Relaxed structures from a DFT study of the intrinsic stacking fault on (111) in a random fcc Ag0.917Mg0.083 alloy

They can include metastable forms and reference structures, such as a clean host or a free molecule. Learned potentials proposed many of the starting structures, and made any amorphous part.

The alloy (Ag66Mg6), relaxed in r2SCAN:
72
Lattice="8.719 -5.0339 0 0 10.0678 0 -1.4532 0.839 14.2018" pbc="T T T"
Mg 7.266 4.27 1.139
Ag 5.806 -3.331 1.221
Ag 1.447 -0.824 1.221
Ag 4.358 -0.821 1.225
Ag 7.264 -0.818 1.234
Ag 0.01 1.701 1.218
Ag 2.909 1.691 1.226
Ag 5.819 1.703 1.226
Ag 1.456 4.215 1.23
Ag 4.366 4.214 1.222
Ag -0.014 6.739 1.229
Ag 2.906 6.731 1.226
Ag 7.263 -2.52 3.585
Ag 2.907 0.001 3.592
Ag 5.823 0.004 3.616
Ag 1.456 2.517 3.593
Ag 4.368 2.517 3.59
Mg 7.269 2.517 3.585
Ag -0.007 5.037 3.609
Ag 2.907 5.034 3.588
Ag 5.821 5.027 3.574
Ag 1.447 7.554 3.588
Ag 4.356 7.552 3.598
Ag -0.009 10.063 3.574
Ag 7.262 5.848 5.946
Ag 5.811 -1.706 5.962
Ag 1.453 0.823 5.952
Ag 4.366 0.827 5.958
Mg 7.274 0.767 6.046
Ag 0 3.329 5.96
Ag 2.906 3.343 5.955
Ag 5.825 3.322 5.95
Ag 1.452 5.863 5.954
Ag 4.357 5.852 5.954
Ag -0.007 8.364 5.95
Ag 2.906 8.382 5.954
Ag 7.267 -0.857 8.348
Ag 4.364 -0.843 8.318
Ag -0.002 1.665 8.316
Ag 2.893 1.674 8.32
Ag 5.804 1.672 8.34
Mg 1.443 4.195 8.31
Ag 4.35 4.185 8.319
Ag 7.265 4.177 8.319
Ag 0.009 6.71 8.338
Ag 2.913 6.706 8.318
Ag 5.816 6.696 8.319
Ag 1.459 9.221 8.318
Ag 4.37 -2.513 10.676
Ag 7.272 -2.522 10.69
Ag 2.906 0 10.688
Ag 5.813 0.001 10.699
Ag 1.447 2.516 10.686
Ag 4.347 2.517 10.69
Mg 7.264 2.516 10.693
Ag 0 5.039 10.696
Ag 2.899 5.038 10.677
Ag 5.812 5.028 10.676
Ag 1.46 7.554 10.693
Ag 0.006 10.061 10.677
Ag 7.279 -4.189 13.033
Ag 5.806 3.362 13.047
Ag 4.351 5.889 13.037
Ag 2.909 -1.663 13.053
Ag 5.816 -1.676 13.06
Mg 1.458 0.843 13.062
Ag 4.357 0.843 13.056
Ag 7.263 0.844 13.063
Ag 0.009 3.364 13.056
Ag 2.899 3.368 13.056
Ag 1.449 5.887 13.059
Ag -0.001 8.4 13.055

The alloy (Ag66Mg6), relaxed in r2SCAN:
72
Lattice="8.719 -5.0339 0 0 10.0678 0 0 -1.678 14.1974" pbc="T T T"
Ag 7.268 -4.187 1.219
Ag 2.918 -1.671 1.221
Ag 5.819 -1.665 1.219
Ag 8.716 -1.673 1.222
Ag 1.449 0.845 1.218
Ag 4.358 0.852 1.214
Ag 7.257 0.863 1.208
Ag 2.9 3.366 1.223
Ag 5.807 3.371 1.218
Ag 1.463 5.891 1.206
Ag 4.367 5.882 1.214
Mg 0.006 8.393 1.223
Mg 0.002 5.088 3.514
Ag 8.717 -5.024 3.585
Ag 4.37 -2.516 3.591
Ag 7.281 -2.498 3.607
Ag 2.905 0.008 3.586
Ag 5.815 0.003 3.584
Ag 1.442 2.538 3.607
Ag 4.354 2.519 3.589
Ag 7.256 2.529 3.585
Ag 2.909 5.045 3.582
Ag 5.815 5.04 3.591
Ag 1.46 7.564 3.588
Ag 7.279 0.806 5.937
Ag 8.715 3.34 5.948
Ag 1.443 5.847 5.939
Ag 7.263 -4.214 5.965
Ag 2.91 -1.688 5.954
Ag 5.819 -1.686 5.956
Ag 1.457 0.821 5.964
Ag 4.361 0.834 5.956
Mg 0.007 3.302 6.019
Ag 5.808 3.343 5.959
Ag 2.906 3.352 5.952
Ag 4.36 5.87 5.959
Ag 5.815 -3.36 8.32
Ag 1.452 -0.849 8.318
Ag 4.349 -0.842 8.315
Ag 7.259 -0.845 8.331
Ag 0.001 1.664 8.339
Mg 2.903 1.683 8.313
Ag 5.809 1.669 8.317
Ag 8.716 1.661 8.308
Ag 1.459 4.192 8.331
Ag 4.366 4.19 8.318
Ag 7.269 4.182 8.323
Ag 2.906 6.706 8.315
Ag 4.354 -2.521 10.684
Ag 7.265 -2.515 10.693
Ag 0.005 -0.006 10.691
Ag 2.903 -0.003 10.683
Ag 5.801 -0.001 10.684
Mg 8.714 -0.001 10.69
Ag 1.453 2.52 10.694
Ag 4.358 2.517 10.681
Ag 7.266 2.51 10.677
Ag 2.91 5.033 10.684
Ag 5.818 5.032 10.682
Ag 1.451 7.543 10.677
Ag 7.267 -4.192 13.045
Ag 5.803 -1.674 13.043
Ag 1.453 0.839 13.049
Ag 4.348 0.841 13.05
Ag 7.26 0.847 13.044
Ag 2.912 3.359 13.046
Ag 5.817 3.358 13.047
Ag 1.457 5.878 13.045
Ag 4.366 5.876 13.047
Mg 2.901 -1.685 13.059
Ag 8.715 -1.669 13.055
Ag 0.001 8.386 13.053

The alloy (Ag66Mg6), relaxed in r2SCAN:
72
Lattice="8.719 -5.0339 0 0 10.0678 0 1.4532 0.839 14.202" pbc="T T T"
Mg 8.718 3.423 1.128
Ag 5.802 -1.661 1.21
Ag 8.71 -1.658 1.221
Ag 4.349 0.846 1.209
Ag 1.447 0.859 1.206
Ag 7.263 0.87 1.215
Ag 2.9 3.37 1.218
Ag 5.809 3.368 1.212
Ag 1.435 5.899 1.228
Ag 4.351 5.88 1.217
Ag 7.258 5.9 1.202
Ag 2.898 8.395 1.215
Ag 8.712 -3.363 3.582
Ag 4.351 -0.845 3.583
Ag 7.254 -0.847 3.58
Ag 2.897 1.67 3.576
Ag 5.799 1.676 3.578
Mg 8.673 1.651 3.585
Ag 1.445 4.199 3.599
Ag 4.349 4.196 3.587
Ag 7.267 4.189 3.554
Ag 2.877 6.699 3.602
Ag 5.806 6.71 3.573
Ag 1.433 9.209 3.564
Ag 1.455 0.826 5.944
Ag 4.366 0.827 5.947
Ag 7.289 0.824 5.949
Ag 5.83 3.342 5.948
Ag 8.733 3.324 5.932
Ag 7.276 5.858 5.948
Ag 2.912 8.374 5.949
Ag 5.821 -1.687 5.953
Ag 8.731 -1.685 5.954
Ag 2.92 3.333 5.957
Mg 1.518 5.83 6.037
Ag 4.387 5.866 5.953
Ag 8.729 -3.363 8.316
Ag 4.372 -0.843 8.314
Ag 7.278 -0.844 8.323
Ag 2.912 1.669 8.318
Ag 5.807 1.673 8.317
Ag 8.721 1.674 8.324
Ag 1.466 4.186 8.342
Mg 4.361 4.2 8.306
Ag 7.265 4.188 8.316
Ag 2.93 6.713 8.335
Ag 5.833 6.709 8.323
Ag 1.457 9.216 8.307
Ag 7.28 -2.517 10.688
Ag 2.907 -0.007 10.672
Ag 5.811 -0.002 10.685
Ag 8.721 0.008 10.693
Ag 1.46 2.519 10.683
Ag 4.353 2.519 10.685
Ag 7.253 2.517 10.68
Ag 2.91 5.042 10.699
Ag 5.812 5.036 10.683
Ag 8.72 5.03 10.67
Mg 1.45 7.55 10.68
Ag 4.372 7.552 10.687
Ag 8.72 -1.663 13.047
Ag 7.251 0.848 13.047
Ag 1.452 0.853 13.024
Ag 8.706 3.362 13.032
Ag 2.911 8.391 13.037
Ag 5.817 -1.671 13.054
Mg 4.347 0.836 13.055
Ag 2.901 3.368 13.056
Ag 5.796 3.361 13.053
Ag 1.448 5.891 13.059
Ag 4.361 5.881 13.058
Ag 7.267 5.878 13.051

The alloy (Ag66Mg6), relaxed in r2SCAN:
72
Lattice="8.719 -5.0339 0 0 10.0678 0 -1.4532 0.839 14.2105" pbc="T T T"
Mg 0.007 8.471 1.109
Ag 7.264 -4.16 1.203
Ag 2.9 -1.67 1.209
Ag 5.804 -1.655 1.203
Ag 4.358 0.85 1.214
Ag 1.453 0.87 1.206
Ag 7.272 0.877 1.206
Ag -0.005 3.386 1.214
Ag 2.907 3.371 1.218
Ag 5.82 3.37 1.21
Ag 1.443 5.902 1.209
Ag 4.358 5.882 1.211
Ag 5.802 -3.348 3.568
Ag 4.349 -0.837 3.574
Ag 7.26 -0.826 3.574
Ag -0.006 1.688 3.58
Ag 2.903 1.678 3.581
Ag 5.814 1.684 3.58
Ag 1.44 4.206 3.59
Ag 4.353 4.198 3.578
Ag 7.27 4.2 3.55
Mg -0.004 6.731 3.556
Ag 2.896 6.709 3.578
Ag 1.442 9.229 3.555
Ag 7.255 -2.536 5.947
Ag 2.901 -0.021 5.943
Ag 5.799 -0.013 5.939
Ag 4.348 2.51 5.945
Ag 7.267 2.502 5.934
Ag 5.803 5.026 5.933
Ag 1.439 7.52 5.934
Ag 4.351 7.536 5.94
Ag -0.001 10.048 5.932
Ag 1.449 2.509 5.96
Mg -0.051 4.979 5.961
Ag 2.877 5.017 5.966
Ag 4.364 -0.859 8.316
Ag 7.283 -0.844 8.319
Ag 2.911 1.647 8.319
Ag 0.009 1.674 8.31
Ag 5.82 1.661 8.31
Ag 4.379 4.18 8.317
Ag 7.272 4.187 8.303
Ag 0.017 6.685 8.305
Ag 2.917 6.691 8.321
Ag 5.818 6.704 8.316
Ag 1.453 9.212 8.309
Mg 1.513 4.154 8.403
Ag 4.377 -2.52 10.691
Ag 7.277 -2.51 10.677
Ag 2.907 -0.015 10.691
Ag 5.813 0.002 10.689
Ag 1.456 2.498 10.71
Ag 4.353 2.51 10.676
Mg 7.263 2.516 10.665
Ag 0.005 5.038 10.697
Ag 2.923 5.032 10.707
Ag 5.823 5.032 10.677
Ag 1.463 7.541 10.678
Ag 0.005 10.059 10.672
Ag 7.273 -4.173 13.023
Ag 4.349 0.849 13.05
Ag 7.262 0.859 13.048
Ag 5.806 3.363 13.029
Ag 0.008 8.39 13.03
Ag 2.914 -1.677 13.053
Ag 5.819 -1.66 13.052
Mg 1.446 0.83 13.071
Ag 0.001 3.368 13.058
Ag 2.9 3.357 13.064
Ag 1.461 5.878 13.059
Ag 4.371 5.88 13.062

The alloy (Ag66Mg6), relaxed in r2SCAN:
72
Lattice="8.719 -5.0339 0 0 10.0678 0 0 -1.678 14.2049" pbc="T T T"
Mg 0.007 8.463 1.119
Ag 7.262 -4.168 1.204
Ag 2.906 -1.667 1.208
Ag 5.811 -1.657 1.214
Ag 8.717 -1.654 1.216
Ag 4.361 0.849 1.211
Ag 1.456 0.863 1.207
Ag 7.279 0.873 1.21
Ag 2.908 3.371 1.21
Ag 5.819 3.367 1.207
Ag 1.446 5.899 1.21
Ag 4.359 5.88 1.211
Ag 5.808 -3.356 3.572
Ag 8.716 -3.356 3.574
Ag 1.447 -0.844 3.559
Ag 4.36 -0.837 3.578
Ag 7.276 -0.832 3.591
Ag 2.911 1.678 3.574
Ag 5.823 1.678 3.573
Ag 1.446 4.2 3.589
Ag 4.36 4.193 3.571
Ag 7.276 4.188 3.553
Mg 0.003 6.71 3.577
Ag 2.902 6.711 3.574
Ag 8.715 -5.06 5.933
Ag 4.361 -2.522 5.935
Ag 7.26 -2.547 5.938
Ag 2.909 -0.013 5.937
Ag 5.821 -0.009 5.938
Ag 1.456 2.49 5.939
Ag 4.359 2.509 5.938
Ag 7.277 2.488 5.934
Ag 2.904 5.023 5.941
Ag 5.809 5.014 5.932
Ag 1.449 7.529 5.934
Mg 0.006 4.958 6.038
Ag 7.26 -4.217 8.304
Ag 2.918 -1.679 8.305
Ag 5.821 -1.682 8.306
Ag 8.717 -1.716 8.332
Ag 1.452 0.822 8.302
Ag 4.355 0.843 8.303
Ag 7.258 0.835 8.323
Ag 8.717 3.34 8.307
Mg 2.892 3.354 8.311
Ag 5.799 3.351 8.303
Ag 1.465 5.872 8.318
Ag 4.362 5.872 8.3
Ag 8.717 -5.028 10.67
Ag 4.357 -2.517 10.681
Ag 7.261 -2.523 10.69
Ag 2.905 0.005 10.682
Ag 5.806 -0.006 10.68
Ag 1.454 2.517 10.688
Ag 4.36 2.516 10.676
Ag 7.262 2.514 10.676
Mg 0.003 5.028 10.664
Ag 2.914 5.036 10.677
Ag 5.809 5.03 10.68
Ag 1.454 7.556 10.677
Ag 8.717 -1.664 13.046
Ag 7.26 0.844 13.028
Ag 2.911 3.363 13.047
Ag 1.459 5.878 13.033
Ag 0 8.412 13.024
Ag 7.265 -4.182 13.052
Mg 2.902 -1.675 13.05
Ag 5.806 -1.67 13.05
Ag 1.451 0.848 13.054
Ag 4.352 0.843 13.054
Ag 5.813 3.363 13.052
Ag 4.366 5.882 13.056

The alloy (Ag66Mg6), relaxed in r2SCAN:
72
Lattice="8.719 -5.0339 0 0 10.0678 0 1.4532 0.839 14.2027" pbc="T T T"
Mg 8.73 3.432 1.118
Ag 5.807 -1.658 1.215
Ag 8.717 -1.651 1.217
Ag 1.457 0.868 1.205
Ag 4.36 0.851 1.21
Ag 7.281 0.873 1.21
Ag 2.91 3.372 1.206
Ag 5.825 3.369 1.21
Ag 1.451 5.899 1.211
Ag 4.361 5.881 1.214
Ag 7.261 5.901 1.204
Ag 2.904 8.402 1.204
Ag 8.715 -3.355 3.572
Ag 4.36 -0.837 3.575
Ag 7.276 -0.832 3.591
Ag 2.91 1.681 3.572
Ag 5.824 1.678 3.572
Mg 8.725 1.678 3.571
Ag 1.448 4.2 3.587
Ag 4.361 4.193 3.569
Ag 7.277 4.187 3.556
Ag 2.904 6.713 3.574
Ag 5.809 6.711 3.575
Ag 1.448 9.224 3.557
Ag 7.263 -2.544 5.943
Ag 2.907 -0.015 5.936
Ag 5.82 -0.013 5.937
Ag 1.454 2.49 5.941
Ag 4.36 2.506 5.934
Ag 7.279 2.484 5.936
Ag 2.905 5.022 5.936
Ag 5.81 5.013 5.933
Ag 8.715 5.007 5.929
Ag 1.446 7.523 5.934
Ag 4.36 7.542 5.936
Mg 8.729 -0.075 6.027
Ag 5.814 -1.686 8.299
Ag 8.719 -1.697 8.329
Ag 1.448 0.827 8.298
Ag 4.349 0.834 8.298
Ag 7.257 0.831 8.319
Ag 5.804 3.346 8.299
Ag 8.716 3.336 8.307
Mg 2.898 3.355 8.294
Ag 1.459 5.866 8.319
Ag 4.367 5.863 8.298
Ag 7.266 5.857 8.297
Ag 2.909 8.379 8.301
Ag 8.712 -3.358 10.673
Ag 4.36 -0.839 10.667
Ag 7.255 -0.834 10.682
Ag 2.899 1.681 10.662
Ag 5.801 1.681 10.679
Mg 8.714 1.673 10.676
Ag 1.447 4.197 10.681
Ag 4.357 4.192 10.67
Ag 7.267 4.194 10.662
Ag 2.912 6.7 10.669
Ag 5.817 6.709 10.668
Ag 1.452 9.224 10.663
Ag 5.809 -1.675 13.047
Ag 8.718 -1.656 13.048
Ag 7.259 0.849 13.045
Ag 1.454 0.871 13.025
Ag 2.91 3.37 13.046
Ag 5.814 3.358 13.044
Ag 8.712 3.368 13.025
Ag 1.456 5.891 13.042
Ag 4.37 5.878 13.044
Ag 7.27 5.881 13.044
Ag 2.911 8.395 13.025
Mg 4.349 0.842 13.05

The alloy (Ag66Mg6), relaxed in r2SCAN:
72
Lattice="8.719 -5.0339 0 0 10.0678 0 -1.4532 0.839 14.2027" pbc="T T T"
Ag 5.81 -3.353 1.224
Ag 4.352 -0.842 1.232
Ag 7.254 -0.842 1.215
Ag 0.001 1.679 1.233
Ag 2.905 1.683 1.232
Ag 5.813 1.678 1.227
Mg 1.448 4.2 1.218
Ag 4.365 4.206 1.225
Ag 7.27 4.197 1.226
Ag -0.011 6.707 1.212
Ag 2.9 6.71 1.213
Ag 1.446 9.23 1.221
Ag 7.257 -2.507 3.595
Ag 0 0.016 3.598
Ag 2.901 0.012 3.596
Ag 5.802 0.005 3.596
Ag 1.45 2.537 3.588
Ag 4.363 2.528 3.594
Ag 7.267 2.525 3.595
Ag -0.009 5.042 3.575
Ag 2.912 5.04 3.575
Ag 5.82 5.044 3.596
Ag 1.453 7.57 3.566
Mg 4.351 7.551 3.6
Mg 1.463 5.948 5.868
Ag 7.263 -4.173 5.962
Ag 2.907 -1.651 5.953
Ag 5.813 -1.667 5.96
Ag 1.45 0.866 5.966
Ag 4.36 0.854 5.958
Ag 7.273 0.852 5.957
Ag 0.013 3.389 5.958
Ag 2.9 3.384 5.96
Ag 5.814 3.365 5.958
Ag 4.358 5.885 5.958
Ag -0.003 8.417 5.952
Ag 5.814 -3.354 8.326
Ag 4.363 -0.842 8.323
Ag 7.277 -0.839 8.323
Ag 0.011 1.686 8.339
Ag 2.901 1.682 8.337
Ag 5.813 1.676 8.319
Mg 1.459 4.195 8.323
Ag 4.357 4.194 8.321
Ag 7.263 4.196 8.319
Ag 0.01 6.705 8.304
Ag 2.901 6.707 8.307
Ag 1.449 9.228 8.323
Ag 7.278 -2.53 10.685
Ag 2.91 -0.029 10.689
Ag 5.813 -0.012 10.684
Ag 4.357 2.505 10.69
Ag 7.261 2.497 10.68
Ag 0.015 5 10.684
Ag 2.904 5.008 10.683
Ag 5.814 5.026 10.68
Ag 1.451 7.524 10.678
Ag 4.364 7.535 10.688
Ag -0.005 10.039 10.69
Mg 1.465 2.441 10.776
Mg 4.349 0.836 13.047
Ag 5.809 3.353 13.05
Ag -0.001 8.368 13.049
Ag 5.814 -1.68 13.053
Ag 1.454 0.807 13.072
Ag 7.259 0.829 13.051
Ag -0.007 3.344 13.071
Ag 2.911 3.35 13.072
Ag 1.456 5.855 13.055
Ag 4.37 5.868 13.053
Ag 7.27 5.865 13.053
Ag 2.91 8.375 13.051

The alloy (Ag66Mg6), relaxed in r2SCAN:
72
Lattice="8.719 -5.0339 0 0 10.0678 0 0 -1.678 14.2049" pbc="T T T"
Ag 7.266 -4.194 1.218
Ag 2.904 -1.684 1.224
Ag 5.811 -1.683 1.212
Ag 8.712 -1.672 1.214
Ag 1.449 0.842 1.218
Ag 4.361 0.834 1.217
Ag 7.264 0.839 1.213
Mg 2.91 3.362 1.23
Ag 5.82 3.354 1.217
Ag 8.716 3.36 1.214
Ag 1.448 5.879 1.204
Ag 4.361 5.873 1.206
Ag 8.705 -5.029 3.591
Ag 4.359 -2.5 3.592
Ag 7.261 -2.521 3.591
Ag 2.904 0.016 3.587
Ag 5.825 0.001 3.589
Ag 1.445 2.521 3.571
Ag 4.371 2.518 3.575
Ag 7.269 2.518 3.594
Ag 0.009 5.038 3.588
Mg 5.798 5.035 3.583
Ag 2.904 5.072 3.562
Ag 1.447 7.573 3.59
Mg 2.912 3.432 5.856
Ag 7.265 -4.187 5.956
Ag 2.902 -1.652 5.96
Ag 5.815 -1.665 5.957
Ag 7.267 0.844 5.959
Ag 1.464 0.868 5.96
Ag 4.355 0.861 5.959
Ag 0.008 3.365 5.956
Ag 5.811 3.367 5.953
Ag 8.715 3.376 5.962
Ag 1.447 5.903 5.956
Ag 4.362 5.9 5.955
Ag 5.817 -3.356 8.32
Ag 1.463 -0.832 8.341
Ag 4.353 -0.834 8.335
Ag 7.267 -0.841 8.316
Ag 0.01 1.678 8.321
Mg 2.909 1.679 8.317
Ag 5.808 1.679 8.32
Ag 8.714 1.679 8.322
Ag 1.464 4.187 8.303
Ag 4.352 4.19 8.305
Ag 7.266 4.197 8.323
Ag 2.903 6.712 8.32
Ag 4.363 -2.541 10.687
Ag 7.267 -2.527 10.683
Ag 0.006 -0.011 10.687
Ag 5.812 -0.011 10.686
Ag 8.718 -0.021 10.68
Ag 1.467 2.483 10.684
Ag 4.353 2.49 10.684
Ag 7.265 2.51 10.683
Ag 2.904 5.01 10.678
Ag 5.814 5.019 10.684
Ag 1.45 7.524 10.69
Mg 2.913 -0.074 10.775
Ag 7.258 -4.198 13.045
Mg 5.808 -1.681 13.048
Ag 8.712 -1.686 13.049
Ag 7.272 0.83 13.043
Ag 1.453 5.86 13.047
Ag 4.357 5.864 13.045
Ag 0.001 8.383 13.047
Ag 2.907 -1.701 13.075
Ag 1.448 0.834 13.071
Ag 4.366 0.834 13.066
Ag 2.904 3.342 13.053
Ag 5.817 3.349 13.052

The alloy (Ag66Mg6), relaxed in r2SCAN:
72
Lattice="8.719 -5.0339 0 0 10.0678 0 1.4532 0.839 14.2105" pbc="T T T"
Ag 5.815 -1.659 1.183
Ag 8.713 -1.671 1.216
Ag 1.463 0.841 1.216
Ag 4.365 0.847 1.221
Ag 7.266 0.854 1.202
Mg 2.904 3.357 1.228
Ag 5.822 3.365 1.215
Ag 8.736 3.359 1.202
Ag 1.454 5.871 1.204
Ag 4.364 5.869 1.196
Ag 7.283 5.875 1.186
Ag 2.918 8.383 1.216
Mg 5.872 6.752 3.49
Ag 8.738 -3.341 3.576
Ag 4.368 -0.835 3.583
Ag 7.27 -0.808 3.574
Ag 2.912 1.686 3.59
Ag 5.813 1.694 3.584
Ag 8.724 1.698 3.577
Ag 1.461 4.212 3.582
Ag 4.376 4.222 3.588
Ag 7.276 4.216 3.572
Ag 2.923 6.717 3.574
Ag 1.459 9.237 3.577
Ag 5.809 -1.67 5.933
Ag 8.707 -1.671 5.948
Ag 7.26 0.86 5.95
Mg 4.309 5.928 5.932
Ag 7.237 5.89 5.927
Ag 2.895 8.409 5.946
Ag 1.444 0.847 5.96
Ag 4.358 0.858 5.961
Ag 2.907 3.37 5.959
Ag 5.798 3.387 5.958
Ag 8.71 3.371 5.953
Ag 1.44 5.886 5.954
Ag 8.712 -3.36 8.315
Ag 4.353 -0.849 8.313
Ag 7.263 -0.839 8.312
Ag 2.911 1.673 8.343
Ag 5.802 1.678 8.338
Ag 8.709 1.676 8.319
Ag 1.455 4.189 8.313
Mg 4.355 4.176 8.337
Ag 7.256 4.198 8.315
Ag 2.901 6.699 8.319
Ag 5.8 6.701 8.303
Ag 1.443 9.221 8.325
Ag 7.266 -2.532 10.675
Ag 2.905 -0.035 10.69
Ag 5.812 -0.031 10.687
Ag 8.717 -0.011 10.679
Ag 1.46 2.503 10.682
Ag 7.26 2.509 10.683
Ag 2.913 4.996 10.687
Ag 5.803 5.005 10.683
Ag 8.718 5.025 10.682
Ag 1.445 7.528 10.69
Ag 4.354 7.521 10.679
Mg 4.367 2.435 10.784
Ag 5.814 -1.69 13.045
Ag 8.713 -1.679 13.039
Ag 1.465 0.832 13.042
Mg 7.259 0.848 13.032
Ag 7.273 5.868 13.044
Ag 4.367 0.817 13.08
Ag 2.9 3.348 13.075
Ag 5.821 3.356 13.074
Ag 8.726 3.355 13.05
Ag 1.443 5.863 13.054
Ag 4.356 5.853 13.055
Ag 2.913 8.372 13.052

The alloy (Ag66Mg6), relaxed in r2SCAN:
72
Lattice="8.719 -5.0339 0 0 10.0678 0 -1.4532 0.839 14.202" pbc="T T T"
Ag 2.913 -1.68 1.212
Ag 5.807 -1.68 1.21
Ag 1.454 0.843 1.225
Ag 4.361 0.846 1.222
Ag 7.264 0.841 1.21
Ag -0.013 3.356 1.214
Mg 2.903 3.356 1.215
Ag 5.826 3.355 1.207
Ag 1.455 5.865 1.201
Ag 4.363 5.865 1.195
Ag 7.265 5.871 1.211
Ag 0.015 8.39 1.207
Ag 1.464 -0.832 3.579
Ag 4.365 -0.83 3.576
Ag 7.26 -0.834 3.578
Ag -0.001 1.685 3.578
Ag 2.91 1.691 3.588
Ag 5.825 1.682 3.58
Ag 1.455 4.199 3.571
Ag 4.384 4.194 3.559
Ag 7.286 4.198 3.571
Ag 0.012 6.717 3.572
Ag 2.919 6.721 3.553
Mg 5.814 6.707 3.588
Ag 4.373 -2.494 5.937
Ag 7.284 -2.503 5.947
Ag 0.011 0.015 5.946
Ag 5.819 0.012 5.948
Ag 4.365 2.533 5.945
Ag 7.274 2.526 5.941
Ag 0.023 5.049 5.945
Ag 5.84 5.041 5.942
Mg 2.971 5.077 5.858
Ag 1.466 7.558 5.94
Ag 2.909 0.013 5.951
Ag 1.467 2.549 5.962
Ag 1.446 -0.832 8.312
Ag 4.35 -0.831 8.318
Ag 7.252 -0.837 8.316
Ag 0.001 1.684 8.34
Ag 2.887 1.697 8.331
Ag 5.804 1.684 8.312
Mg 1.407 4.222 8.309
Ag 4.33 4.207 8.292
Ag 7.259 4.196 8.321
Ag -0.012 6.72 8.315
Ag 2.898 6.707 8.295
Ag 5.803 6.711 8.308
Ag 7.262 -2.529 10.683
Ag 2.9 -0.02 10.688
Ag 5.802 -0.007 10.686
Ag 4.351 2.512 10.679
Ag 7.255 2.5 10.684
Ag -0.003 5.003 10.679
Ag 2.888 5.008 10.666
Ag 5.804 5.027 10.678
Ag 1.444 7.531 10.673
Ag 4.353 7.537 10.676
Ag -0.008 10.041 10.693
Mg 1.452 2.45 10.766
Ag 5.796 -1.683 13.043
Mg 4.347 0.842 13.041
Ag 7.251 0.83 13.05
Ag 5.817 3.349 13.042
Ag 1.448 5.855 13.037
Ag 4.361 5.865 13.039
Ag 7.267 5.868 13.045
Ag 0.001 8.375 13.05
Ag 2.901 8.378 13.041
Ag 1.452 0.825 13.072
Ag -0.013 3.35 13.065
Ag 2.911 3.355 13.06

The alloy (Ag66Mg6), relaxed in r2SCAN:
72
Lattice="8.719 -5.0339 0 0 10.0678 0 0 -1.678 14.1974" pbc="T T T"
Ag 7.264 -4.195 1.214
Ag 2.911 -1.672 1.204
Ag 5.809 -1.675 1.212
Ag 8.707 -1.677 1.211
Ag 1.454 0.846 1.218
Ag 4.358 0.847 1.219
Ag 7.261 0.843 1.211
Mg 2.901 3.357 1.206
Ag 5.817 3.356 1.211
Ag 1.452 5.871 1.202
Ag 4.359 5.87 1.201
Ag 0.005 8.392 1.213
Mg 5.809 -3.361 3.583
Ag 8.715 -3.347 3.578
Ag 1.456 -0.826 3.572
Ag 4.358 -0.829 3.578
Ag 7.255 -0.836 3.58
Ag 2.903 1.695 3.587
Ag 5.813 1.684 3.58
Ag 1.446 4.2 3.564
Ag 4.365 4.198 3.565
Ag 7.272 4.2 3.577
Ag 0.002 6.715 3.575
Ag 2.908 6.726 3.557
Ag 8.715 -5.021 5.936
Ag 4.363 -2.499 5.931
Ag 7.267 -2.511 5.939
Ag 2.903 0.016 5.947
Ag 5.816 0.01 5.941
Ag 7.266 2.519 5.937
Ag 0.007 5.042 5.939
Ag 5.812 5.037 5.943
Mg 2.913 5.088 5.876
Ag 1.451 7.57 5.93
Ag 1.466 2.55 5.959
Ag 4.349 2.543 5.956
Ag 7.26 -4.197 8.306
Ag 2.904 -1.688 8.31
Ag 5.812 -1.686 8.309
Ag 1.443 0.827 8.31
Ag 4.367 0.825 8.308
Ag 7.276 0.838 8.304
Ag 5.815 3.345 8.314
Ag 0.003 3.353 8.311
Ag 1.469 5.854 8.288
Ag 4.349 5.852 8.288
Ag 0.002 8.384 8.305
Mg 2.908 3.302 8.381
Ag 8.713 -5.048 10.677
Ag 4.356 -2.523 10.678
Ag 7.264 -2.53 10.682
Mg 2.912 -0.004 10.672
Ag 5.824 -0.007 10.675
Ag 1.445 2.493 10.687
Ag 4.37 2.499 10.689
Ag 7.274 2.508 10.681
Ag 0.006 5.021 10.676
Ag 2.903 5.029 10.673
Ag 5.806 5.024 10.672
Ag 1.455 7.543 10.676
Ag 7.255 -4.197 13.043
Ag 2.908 -1.674 13.04
Mg 5.807 -1.671 13.033
Ag 8.71 -1.682 13.05
Ag 1.447 0.831 13.049
Ag 4.363 0.833 13.048
Ag 7.273 0.836 13.046
Ag 2.903 3.347 13.037
Ag 5.818 3.353 13.047
Ag 1.454 5.87 13.047
Ag 4.36 5.873 13.043
Ag 0.004 8.388 13.045
